Relaxed structures: amorphous SiO2/HfO2 with an oxide layer of 50% Mg and 50% Ta

Each slab has the added oxide between SiO2 below and HfO2 above. Learned potentials melted, quenched and relaxed it. DFT then relaxed only its middle, for up to 12 steps.

A slab (Hf24Mg4O110Si24Ta4), relaxed in r2SCAN:
166
Lattice="10.5 0 0 0 10.5 0 0 0 29" pbc="T T F"
O 1.223 1.496 5.416
O 0.797 4.043 5.408
O 8.543 4.627 5.384
O 10.306 6.548 5.406
O 5.775 4.204 5.645
O 3.434 2.932 5.7
O 0.224 9.252 5.744
Si 10.056 5 5.889
Si 1.808 2.898 6.024
Si 1.114 0.074 6.197
Si 7.151 4.893 6.208
O 6.842 6.506 6.24
O 2.092 7.518 6.237
Si 0.482 7.724 6.289
O 2.669 10.062 6.25
O 4.549 8.046 6.546
Si 4.738 3.371 6.602
Si 3.081 8.616 6.884
Si 5.918 7.465 7.178
O 5.706 2.26 7.373
O 10.038 4.964 7.52
O 0.391 0.531 7.565
O 8.363 1.619 7.75
O 1.788 3.089 7.662
O 7.397 4.171 7.655
O 6.677 8.809 7.659
O 4.088 4.281 7.799
O 0.072 7.45 7.864
Si 7.131 2.637 8.14
Si 9.507 0.617 8.372
O 2.691 8.867 8.45
Si 2.647 4.184 8.534
O 1.87 5.605 8.524
Si 0.286 5.98 8.545
O 5.611 6.534 8.47
O 8.942 9.605 8.477
Si 7.537 9.067 9.005
O 4.605 0.201 9.464
O 6.747 2.245 9.657
Si 3.351 9.671 9.742
O 9.897 1.233 9.798
O 7.367 7.679 9.874
O 10.113 6.141 9.985
Si 6.198 6.247 10.004
O 2.736 3.779 10.074
O 7.05 10.202 10.117
Si 5.663 1.179 10.295
O 5.104 4.916 10.277
O 2.181 0.056 10.427
O 7.529 5.303 10.408
O 9.711 3.754 10.603
Si 9.076 5.215 10.775
O 3.849 8.582 10.842
Si 4.113 3.871 10.926
Si 10.037 2.238 11.012
O 4.622 2.337 10.956
O 5.651 6.842 11.555
O 1.007 2.056 11.665
O 6.082 0.746 11.849
O 8.956 9.755 11.814
Si 1.917 0.728 11.872
Si 7.345 10.147 11.869
O 8.95 1.86 12.136
Si 4.287 7.62 12.058
O 3.078 6.56 12.332
O 9.105 5.755 12.354
O 3.62 4.054 12.509
Mg 7.431 7.017 12.598
O 6.738 8.833 12.566
O 3.181 0.883 12.832
O 1.056 10.159 12.796
Mg 4.84 1.874 13.016
O 1.088 4.998 13.036
O 6.444 3.09 13.197
Si 2.705 5.233 13.196
O 4.438 8.393 13.502
Ta 9.779 10.346 13.468
O 7.695 0.327 13.635
Si 10.102 5.254 13.618
Ta 7.98 2.393 13.785
Mg 3.191 9.877 14.115
O 9.295 3.907 14.156
O 9.866 1.399 14.535
O 7.212 7.22 14.566
Hf 6.286 8.972 14.593
O 5.073 0.445 14.66
O 10.019 6.364 14.748
O 9.781 9.016 14.688
O 3.108 5.412 14.772
O 1.545 3.062 15.201
O 2.095 8.482 15.163
O 7.426 2.244 15.6
O 4.665 3.007 15.972
Mg 8.273 6.082 15.97
Hf 3.335 7.153 16.02
Hf 10.276 2.772 16.077
Ta 0.334 7.855 16.061
O 5.059 8.241 16.067
Ta 5.789 1.334 16.278
Hf 2.792 3.774 16.517
O 6.926 10.133 16.471
O 9.6 4.53 16.835
O 1.436 6.474 16.772
O 9.096 7.605 16.913
O 9.684 1.13 17.2
O 3.948 5.443 17.248
O 4.332 0.383 17.266
O 0.348 9.269 17.268
O 6.893 5.526 17.36
Hf 8.844 9.657 17.603
O 1.141 3.074 17.684
Hf 5.566 4.062 17.79
O 3.36 7.987 17.929
O 6.205 2.205 17.975
Hf 5.322 9.058 18.047
O 3.689 3.099 18.337
O 7.311 8.518 18.443
Hf 10.453 4.698 18.68
Hf 3.755 1.257 19.09
Hf 0.04 1.372 19.064
Hf 3.596 6.387 19.124
Hf 7.144 6.613 19.106
O 9.649 3.064 19.315
O 1.939 0.582 19.383
O 5.301 7.54 19.357
O 9.189 10.377 19.424
O 5.406 5.093 19.522
O 1.86 5.342 19.476
O 8.879 5.647 19.503
O 5.185 10.391 19.564
O 0.15 1.306 21.222
O 3.656 1.302 21.216
O 7.161 1.302 21.217
O 0.16 6.558 21.23
O 3.666 6.557 21.222
O 7.16 6.555 21.226
O 0.157 4.032 21.42
O 3.66 4.029 21.407
O 7.16 4.028 21.416
O 0.155 9.277 21.422
O 3.656 9.277 21.416
O 7.16 9.274 21.418
Hf 1.911 5.148 21.706
Hf 5.41 5.146 21.704
Hf 8.908 5.147 21.712
Hf 1.906 10.394 21.705
Hf 5.408 10.391 21.699
Hf 8.906 10.395 21.706
Hf 0.156 2.559 22.806
Hf 3.658 2.559 22.798
Hf 7.157 2.555 22.803
Hf 0.157 7.811 22.816
Hf 3.659 7.808 22.809
Hf 7.158 7.807 22.812
O 1.906 1.267 23.173
O 5.409 1.263 23.168
O 8.904 1.264 23.179
O 1.911 3.707 23.228
O 5.405 3.705 23.229
O 8.905 3.706 23.236
O 1.916 6.516 23.181
O 5.409 6.513 23.182
O 8.907 6.515 23.188
O 1.907 8.959 23.236
O 5.407 8.957 23.232
O 8.905 8.958 23.24

A slab (Hf24Mg4O110Si24Ta4), relaxed in r2SCAN:
166
Lattice="10.5 0 0 0 10.5 0 0 0 29" pbc="T T F"
O 5.078 5.465 5.438
O 4.267 8.167 5.384
O 4.216 2.88 5.512
O 3.462 0.288 5.627
O 9.48 2.924 5.824
O 1.594 2.156 5.906
O 6.843 3.628 5.877
O 1.657 8.867 6.023
Si 5.261 3.991 6.138
Si 5.203 6.975 6.063
Si 3.259 9.254 6.134
Si 3.172 1.799 6.183
O 6.788 7.422 6.166
O 10.28 0.239 6.259
O 8.656 5.58 6.347
O 9.494 8.159 6.395
Si 0.085 1.847 6.455
Si 8.335 3.964 6.451
Si 0.212 9.227 6.747
Si 8.275 7.118 6.827
O 4.516 6.729 7.503
O 4.916 3.97 7.75
O 3.715 9.208 7.705
O 3.427 1.845 7.794
O 8.313 3.641 8.032
O 0.013 2.103 8.057
O 8.092 7.309 8.447
O 0.502 9.185 8.365
Si 3.869 7.798 8.502
Si 4.4 2.756 8.723
Si 9.313 2.744 8.925
O 2.362 7.375 8.93
O 5.733 1.923 9.118
O 8.297 1.539 9.438
Si 1.027 8.088 9.442
O 10.433 6.904 9.57
Si 8.855 7.03 9.824
O 4.568 7.976 9.946
O 3.92 3.352 10.09
Si 6.925 1.951 10.176
O 9.754 3.319 10.408
O 8.381 5.621 10.416
O 5.755 5.838 10.404
O 6.95 3.479 10.716
O 1.569 3.764 10.716
Si 7.007 5.037 10.949
O 3.234 5.779 10.918
O 8.473 8.205 10.858
O 1.206 8.799 10.865
Si 4.54 6.74 11
Si 3.039 4.194 11.123
O 6.652 1.063 11.513
Si 0.264 3.67 11.664
Si 8.687 8.405 12.447
Si 0.945 9.239 12.401
O 0.215 5.111 12.45
O 4.642 7.164 12.529
O 1.73 0.143 12.553
O 3.37 3.68 12.612
O 6.91 5.272 12.588
O 4.268 1.22 12.666
O 9.84 9.532 12.659
Si 5.856 1.374 12.88
O 0.723 2.591 12.888
O 7.18 8.647 13.048
O 8.679 3.27 13.156
O 9.197 7.087 13.202
Ta 2.531 1.691 13.328
O 6.05 2.948 13.376
O 1.434 8.009 13.376
Si 7.345 3.979 13.534
Mg 6.092 6.808 13.798
Ta 0.251 6.219 14.043
Mg 3.318 7.329 14.015
O 6.385 0.42 14.08
Mg 4.464 4.117 14.265
Si 6.612 9.357 14.456
Mg 9.866 2.793 14.573
O 2.037 5.946 14.766
O 5.336 8.469 14.838
O 2.773 0.676 14.861
O 2.904 3.088 14.902
O 7.122 4.737 14.959
O 10.412 4.694 15.093
O 4.696 5.981 15.052
O 7.852 9.024 15.437
O 9.956 7.145 15.741
O 5.291 2.977 15.918
O 0.515 2.522 16.141
O 8.359 2.683 16.106
Hf 1.742 4.222 16.111
Si 9.17 8.502 16.218
Hf 3.734 1.646 16.354
O 10.137 9.753 16.43
Ta 6.855 3.677 16.635
O 5.382 0.422 16.883
Hf 4.696 6.543 16.983
O 3.065 5.429 17.337
O 2.789 2.902 17.572
O 6.096 5.232 17.578
O 3.082 0.258 17.69
Hf 9.801 2.803 17.691
O 8.65 7.954 17.721
O 3.495 8.155 17.689
O 8.614 4.671 17.762
O 5.943 8.075 17.785
O 8.778 0.981 17.952
O 0.691 4.464 17.959
Ta 4.8 9.647 18.111
Hf 10.167 6.315 18.217
O 0.636 8.08 18.169
Hf 10.315 10.066 18.419
O 6.645 2.864 18.512
O 0.602 1.533 18.724
Hf 2.577 4.691 19.239
O 6.375 10.009 19.316
Hf 2.431 1.155 19.365
Hf 7.55 1.228 19.406
Hf 7.402 4.8 19.434
Hf 2.257 7.989 19.384
Hf 7.381 8.114 19.36
O 1.172 6.203 19.608
O 1.364 9.856 19.711
O 8.827 2.901 19.847
O 3.664 6.306 19.801
O 8.938 6.337 19.79
O 6.45 6.448 19.832
O 3.857 9.845 19.837
O 3.454 2.89 19.938
O 8.895 9.765 19.856
O 2.502 1.107 21.497
O 7.752 1.104 21.498
O 2.502 4.605 21.499
O 7.75 4.606 21.499
O 2.502 8.106 21.497
O 7.752 8.102 21.497
O 5.03 1.106 21.698
O 10.282 1.103 21.697
O 5.03 4.609 21.698
O 10.28 4.6 21.698
O 5.031 8.106 21.696
O 10.281 8.103 21.695
Hf 3.92 2.857 21.982
Hf 9.169 2.851 21.983
Hf 3.919 6.357 21.983
Hf 9.17 6.352 21.982
Hf 3.919 9.855 21.982
Hf 9.17 9.854 21.982
Hf 1.258 1.101 23.085
Hf 6.505 1.104 23.085
Hf 1.256 4.6 23.085
Hf 6.505 4.606 23.086
Hf 1.255 8.102 23.084
Hf 6.507 8.104 23.084
O 0.112 2.851 23.51
O 2.553 2.853 23.455
O 5.359 2.858 23.51
O 7.8 2.853 23.454
O 0.113 6.352 23.507
O 2.554 6.356 23.456
O 5.362 6.358 23.509
O 7.804 6.357 23.457
O 0.112 9.852 23.509
O 2.553 9.853 23.455
O 5.362 9.854 23.509
O 7.802 9.857 23.454

A slab (Hf24Mg4O110Si24Ta4), relaxed in r2SCAN:
166
Lattice="10.5 0 0 0 10.5 0 0 0 29" pbc="T T F"
O 6.141 0.869 5.183
O 4.824 8.987 5.304
O 6.362 3.542 5.41
O 5.346 5.989 5.361
O 8.602 1.873 5.47
O 3.577 0.885 5.803
Si 7.016 2.098 5.81
Si 4.957 0.007 5.911
O 0.947 1.643 5.944
O 10.083 3.88 5.933
O 1.465 5.712 6.037
O 9.335 6.486 5.994
Si 5.143 7.518 5.971
Si 9.977 2.309 6.279
Si 5.979 4.816 6.34
Si 10.425 5.354 6.489
O 6.708 7.78 6.451
Si 2.174 0.802 6.624
O 1.809 9.721 6.596
O 3.753 7.246 6.834
Si 7.979 6.825 6.869
O 7.331 5.355 7.059
Si 2.366 6.455 7.188
O 6.782 2.084 7.423
O 5.356 10.391 7.509
O 5.014 4.557 7.62
O 1.222 7.476 7.733
O 9.706 1.882 7.825
Si 1.21 9.049 7.943
O 10.347 5.186 8.105
O 2.41 1.189 8.22
O 8.545 7.534 8.189
O 10.334 9.829 8.219
Si 6.513 0.741 8.28
O 2.702 5.34 8.315
O 7.905 10.429 8.298
Si 9.359 0.531 8.66
Si 4.13 4.897 8.936
Si 9.544 6.392 9.021
Mg 2.279 2.721 9.253
O 2.052 9.128 9.357
O 6 1.249 9.714
O 5.059 5.976 9.711
O 3.809 3.637 9.831
O 9.439 0.917 10.242
O 0.023 7.11 10.172
O 8.644 5.721 10.265
O 0.996 3.466 10.513
O 3.884 10.456 10.599
Si 2.411 9.855 10.721
Si 5.135 0.865 10.995
O 1.363 0.54 11.117
Si 5.165 6.072 11.313
Si 9.626 6.426 11.388
Si 10.326 0.769 11.577
O 3.681 6.695 11.666
O 4.612 2.047 11.941
O 6.322 6.96 11.881
O 6.146 10.477 11.901
O 5.166 4.65 12.135
O 2.372 8.912 12.073
Ta 0.855 3.686 12.246
O 10.361 5.29 12.302
O 9.152 7.519 12.476
O 9.744 10.065 12.471
O 10.363 2.09 12.56
Si 4.316 3.423 12.705
O 2.685 3.733 12.788
Si 3.093 7.661 12.76
Si 9.1 8.884 13.327
Si 6.534 0.025 13.437
O 2.023 6.778 13.623
O 7.437 9.12 13.627
Mg 6.362 7.342 13.686
O 4.299 8.053 13.848
O 7.533 1.183 13.879
O 4.766 3.195 14.252
O 5.191 10.43 14.374
O 0.795 4.226 14.905
O 9.591 8.825 14.85
O 7.587 6.698 15.019
Si 4.663 9.082 15.123
Ta 1.855 5.709 15.152
O 8.419 3.702 15.367
Hf 8.034 1.796 15.671
O 3.401 5.016 15.779
O 5.964 8.427 15.777
Hf 8.039 8.461 16.114
O 3.402 9.133 16.121
Hf 4.657 3.4 16.171
Hf 7.931 5.279 16.293
O 9.904 1.574 16.447
O 6.132 2.002 16.413
O 1.62 7.076 16.432
Mg 0.848 2.893 16.453
O 2.798 2.094 16.601
O 9.388 6.756 16.843
O 7.897 10.493 16.841
O 5.948 4.976 16.851
Ta 2.683 8.099 17.655
O 0.612 4.403 17.879
O 7.379 7.889 18
O 7.976 2.492 18.172
O 4.482 2.712 18.223
O 4.196 7.195 18.195
O 4.536 0.145 18.286
Ta 2.932 1.159 18.282
Hf 9.45 0.96 18.36
Hf 6.22 1.21 18.372
O 8.073 5.314 18.429
O 0.957 1.731 18.459
Hf 6.055 6.434 18.547
O 2.136 9.791 18.51
Hf 10.171 6.102 18.57
O 1.423 7.293 18.923
O 9.762 9.611 18.971
O 7.437 0.039 19.422
Hf 0.923 3.424 19.711
Hf 7.958 3.709 19.791
O 5.991 4.814 19.778
Hf 7.993 8.693 19.776
Hf 4.342 3.694 19.941
O 2.605 4.569 19.869
Mg 0.731 8.83 19.898
O 2.862 1.961 20.106
O 9.825 4.645 20.077
O 9.606 2.097 20.179
O 6.182 2.266 20.186
O 9.593 7.368 20.187
O 6.382 7.412 20.252
O 0.954 3.272 21.883
O 4.448 3.274 21.881
O 7.956 3.271 21.88
O 0.953 8.521 21.878
O 4.448 8.524 21.878
O 7.956 8.522 21.875
O 0.957 0.745 22.073
O 4.456 0.749 22.072
O 7.957 0.747 22.074
O 0.959 5.994 22.074
O 4.456 5.998 22.073
O 7.958 5.996 22.067
Hf 2.706 1.866 22.365
Hf 6.207 1.864 22.364
Hf 9.708 1.863 22.365
Hf 2.706 7.115 22.364
Hf 6.208 7.113 22.359
Hf 9.709 7.113 22.361
Hf 0.957 4.528 23.467
Hf 4.456 4.531 23.464
Hf 7.958 4.53 23.46
Hf 0.956 9.777 23.463
Hf 4.455 9.78 23.462
Hf 7.957 9.776 23.461
O 2.705 3.239 23.837
O 6.205 3.239 23.832
O 9.707 3.236 23.836
O 2.704 8.488 23.833
O 6.206 8.487 23.827
O 9.706 8.485 23.83
O 2.707 0.43 23.892
O 6.206 0.428 23.89
O 9.707 0.426 23.892
O 2.709 5.681 23.894
O 6.209 5.679 23.888
O 9.706 5.679 23.89

A slab (Hf24Mg4O110Si24Ta4), relaxed in r2SCAN:
166
Lattice="10.5 0 0 0 10.5 0 0 0 29" pbc="T T F"
O 1.266 4.502 5.29
O 0.423 7.21 5.398
O 9.204 5.132 5.467
O 2.024 1.841 5.615
O 6.231 4.824 5.654
O 7.524 7.031 5.723
O 1.295 9.807 5.683
O 9.134 9.117 5.838
O 6.347 9.361 5.804
Si 0.225 5.643 5.854
O 3.734 3.728 5.999
Si 2.143 3.384 6.119
Si 7.704 5.474 6.061
Si 0.193 8.676 6.123
O 3.873 10.435 6.207
Si 2.305 0.413 6.349
Si 7.675 8.526 6.285
Si 4.957 4.532 6.683
Si 5.14 9.681 6.88
O 4.251 5.845 7.321
O 0.579 5.734 7.448
O 7.866 5.01 7.61
O 4.654 8.32 7.619
O 1.551 3.405 7.66
O 0.396 8.59 7.715
O 2.048 0.667 7.932
O 5.615 3.677 7.9
O 7.579 8.41 7.91
O 5.914 10.472 8.081
O 7.849 2.363 8.349
Si 7.139 3.821 8.429
Si 4.088 7.032 8.409
Si 1.022 4.642 8.572
O 2.556 7.418 8.759
Si 7.001 9.549 8.905
Si 1.189 8.236 9.063
O 8.16 0.005 9.466
Si 2.449 0.411 9.5
O 10.185 4.196 9.47
O 2.075 5.015 9.685
Si 8.16 1.554 9.753
O 1.556 9.603 9.822
O 4.668 6.778 9.9
O 7.008 4.354 9.968
O 3.922 0.298 10.109
O 0.289 7.407 10.127
O 6.503 8.737 10.197
O 1.758 1.654 10.308
O 9.583 1.879 10.428
Si 10.062 3.372 10.834
O 7.03 2.024 10.964
Si 7.289 3.628 11.367
Si 3.969 7.019 11.369
O 2.505 7.703 11.484
Mg 1.877 5.178 11.555
Si 0.872 7.663 11.629
Mg 4.779 0.951 11.687
Si 6.562 8.09 11.657
Si 1.979 2.116 11.82
O 0.903 3.415 11.826
O 8.832 3.903 11.777
O 7.087 6.565 11.93
O 3.74 5.576 12.042
O 5.001 8.047 12.137
O 0.262 9.076 12.108
O 3.514 2.494 12.17
O 0.559 6.365 12.538
O 7.566 9.011 12.511
O 6.4 4.177 12.65
O 1.368 1.062 12.9
Mg 4.283 4.104 13.089
Si 6.938 5.695 13.302
O 5.375 0.492 13.575
Ta 0.417 10.112 13.668
O 9.072 0.192 13.819
Si 8.303 9.244 13.936
O 5.544 6.12 14.095
O 8.191 5.681 14.236
Mg 9.994 6.426 14.204
O 1.833 8.889 14.207
O 2.828 4.138 14.41
O 9.585 8.356 14.357
O 7.096 9.117 15.005
Si 4.964 7.003 15.334
O 4.457 8.571 15.258
Ta 5.695 10.395 15.252
O 0.824 0.22 15.583
O 0.642 5.85 15.835
Ta 1.946 4.413 15.946
Hf 2.445 9.426 15.931
O 6.927 1.207 15.954
O 0.678 3.036 15.954
O 3.712 6.184 16.025
O 3.962 0.422 16.138
O 6.04 6.947 16.551
Hf 0.203 1.463 17.11
O 2.875 3.141 17.321
O 1.499 8.239 17.255
O 8.889 2.406 17.403
O 6.121 9.946 17.516
O 9.184 5.102 17.665
O 9.159 10.479 17.656
O 1.984 0.276 17.808
Ta 7.447 1.079 17.812
O 5.753 4.768 17.783
O 2.17 5.482 17.867
Hf 7.403 6.165 17.875
Hf 0.28 6.512 17.893
Hf 3.719 1.393 17.992
O 5.639 1.956 18.006
Hf 4.304 6.267 18
O 8.879 7.599 18.036
O 3.761 8.116 18.628
O 0.571 2.653 18.833
O 6.12 7.23 19.035
Hf 9.217 3.693 19.111
Hf 2.002 9.177 19.148
Hf 2.187 3.917 19.23
Hf 5.551 9.111 19.198
Hf 9.305 9.19 19.232
Hf 5.736 3.523 19.327
O 7.534 2.42 19.409
O 0.473 7.852 19.472
O 3.799 2.646 19.617
O 0.371 5.107 19.648
O 7.435 10.196 19.63
O 3.919 10.425 19.612
O 7.497 5.004 19.657
O 3.957 5.179 19.695
O 0.372 10.377 19.74
O 2.169 3.949 21.34
O 5.672 3.941 21.343
O 9.169 3.944 21.34
O 2.164 9.195 21.34
O 5.67 9.191 21.345
O 9.16 9.194 21.343
O 2.169 1.219 21.541
O 5.67 1.216 21.548
O 9.167 1.22 21.544
O 2.167 6.471 21.526
O 5.666 6.465 21.533
O 9.164 6.469 21.53
Hf 0.416 0.105 21.829
Hf 3.917 0.105 21.836
Hf 7.418 0.102 21.837
Hf 7.416 5.35 21.823
Hf 0.415 5.354 21.818
Hf 3.915 5.352 21.823
Hf 2.169 2.691 22.926
Hf 5.671 2.687 22.93
Hf 9.171 2.69 22.928
Hf 2.165 7.935 22.919
Hf 5.667 7.932 22.924
Hf 9.165 7.933 22.922
O 0.418 3.98 23.291
O 3.916 3.978 23.295
O 7.421 3.977 23.298
O 0.417 6.784 23.346
O 3.913 6.783 23.349
O 0.412 9.224 23.294
O 3.912 9.223 23.298
O 7.415 9.221 23.303
O 0.42 1.539 23.357
O 3.918 1.539 23.362
O 7.42 1.537 23.364
O 7.416 6.781 23.35

A slab (Hf24Mg4O110Si24Ta4), relaxed in r2SCAN:
166
Lattice="10.5 0 0 0 10.5 0 0 0 29" pbc="T T F"
O 4.432 2.27 5.328
O 1.666 3.479 5.445
O 6.175 0.134 5.613
O 7.003 2.709 5.746
O 9.395 3.806 5.672
O 8.606 9.774 5.997
Si 5.783 1.675 6.055
Si 3.135 2.977 6.061
O 7.207 5.324 6.288
O 6.801 7.912 6.27
O 0.163 8.031 6.32
Si 0.353 3.848 6.396
Si 7.929 3.869 6.399
Si 7.053 9.508 6.439
O 0.58 0.2 6.553
O 3.737 4.37 6.626
Si 10.016 9.482 6.736
O 2.503 6.864 6.773
O 0.433 5.36 7.013
O 2.725 1.775 7.066
Si 6.63 6.561 7.175
Si 0.928 6.899 7.226
Si 3.577 5.791 7.372
O 0.365 2.667 7.543
O 5.041 6.431 7.463
Si 1.262 1.297 7.556
O 5.627 1.62 7.689
O 8.175 3.65 7.985
O 6.676 9.743 8.012
O 9.646 9.429 8.304
O 7.392 6.573 8.619
Si 6.426 0.661 8.747
O 2.892 5.455 8.803
O 0.65 7.372 8.781
O 1.536 0.612 8.985
O 7.923 1.244 9.01
Si 7.983 2.824 9.352
Si 10.25 8.522 9.507
O 5.572 0.654 10.109
O 6.597 3.044 10.226
O 3.037 3.348 10.249
Si 7.87 6.745 10.189
Si 3.201 4.983 10.318
O 8.995 7.896 10.292
O 9.165 3.147 10.378
Si 1.31 0.366 10.544
O 0.611 9.42 10.55
O 4.741 5.339 10.737
O 8.545 5.496 11.022
O 6.538 7.256 10.969
O 2.818 0.7 11.12
Si 6.077 1.798 11.18
O 0.438 1.425 11.405
Si 3.231 2.242 11.401
O 2.266 5.678 11.463
Si 5.183 6.655 11.587
O 3.878 7.654 11.611
Si 8.987 4.061 11.701
O 4.733 2.287 12.021
O 7.092 1.176 12.176
Si 2.474 7.077 12.355
O 10.368 3.691 12.54
O 1.148 7.875 12.57
Si 0.774 2.34 12.721
O 2.389 2.798 12.69
O 7.839 3.718 12.789
O 5.493 6.302 13.169
Mg 7.458 0.132 13.61
O 3.061 6.921 13.906
O 0.867 1.366 13.986
Mg 10.464 8.4 13.986
O 8.93 9.593 14.124
Mg 4.13 2.575 14.156
Si 7.58 3.126 14.29
Si 4.621 7.118 14.289
O 5.153 8.674 14.274
O 5.991 3.041 14.63
O 8.372 1.779 14.706
O 3.886 0.614 14.77
O 3.647 4.486 14.837
O 9.75 6.856 14.978
O 0.556 4.417 15.166
O 7.985 4.423 15.263
O 6.807 10.424 15.536
Hf 1.777 0.545 15.6
O 0.507 9.566 15.597
Mg 5.533 4.672 15.677
Ta 5.008 9.927 15.693
Hf 9.128 0.037 15.826
O 4.942 6.601 15.79
O 2.926 2.497 15.986
Ta 2.217 4.357 15.985
Ta 9.503 5.422 15.971
O 0.119 1.471 16.383
O 3.395 9.005 16.397
O 2.683 5.801 17.225
O 8.207 6.23 17.337
O 8.546 8.973 17.422
O 5.303 3.608 17.53
O 5.682 8.826 17.485
O 5.205 0.952 17.577
O 0.089 5.413 17.57
Hf 3.913 7.448 17.624
O 2.174 0.704 17.709
O 8.772 3.546 17.728
O 1.721 3.441 17.784
O 8.631 1.033 17.869
Hf 3.565 2.267 18.02
Hf 10.4 2.404 18.14
Hf 7.034 2.485 18.129
Ta 7.232 7.713 18.126
O 5.61 6.452 18.162
O 3.612 8.988 19.109
O 0.235 9.105 19.116
Hf 1.66 5.133 19.175
Hf 9.034 5.178 19.177
Hf 9.022 10.074 19.245
Hf 5.348 10.227 19.234
Hf 5.159 4.878 19.323
Hf 1.904 10.084 19.335
O 3.511 3.759 19.431
O 7.025 4.003 19.448
O 7.141 9.147 19.548
O 3.488 6.358 19.607
O 0.117 1.078 19.666
O 3.679 1.061 19.73
O 6.839 1.267 19.694
O 0.06 3.824 19.656
O 7.559 6.66 19.719
O 0.137 6.4 19.79
O 1.868 0.018 21.357
O 5.37 0.021 21.357
O 8.876 0.017 21.358
O 1.867 5.267 21.358
O 5.366 5.27 21.356
O 8.876 5.269 21.358
O 1.868 2.546 21.553
O 5.364 2.549 21.55
O 8.865 2.546 21.555
O 1.864 7.795 21.557
O 5.364 7.797 21.554
O 8.861 7.795 21.556
Hf 0.116 1.432 21.841
Hf 3.615 1.434 21.841
Hf 7.114 1.436 21.842
Hf 0.113 6.683 21.844
Hf 3.613 6.685 21.843
Hf 7.112 6.684 21.844
Hf 1.867 4.019 22.942
Hf 5.365 4.02 22.941
Hf 8.868 4.019 22.942
Hf 1.865 9.27 22.943
Hf 5.365 9.27 22.942
Hf 8.865 9.269 22.943
O 0.117 0.063 23.315
O 3.615 0.065 23.314
O 7.117 0.064 23.312
O 0.117 5.314 23.317
O 3.615 5.315 23.315
O 7.116 5.313 23.313
O 0.117 2.873 23.365
O 3.617 2.873 23.367
O 7.113 2.874 23.366
O 0.112 8.123 23.367
O 3.615 8.125 23.368
O 7.111 8.123 23.37
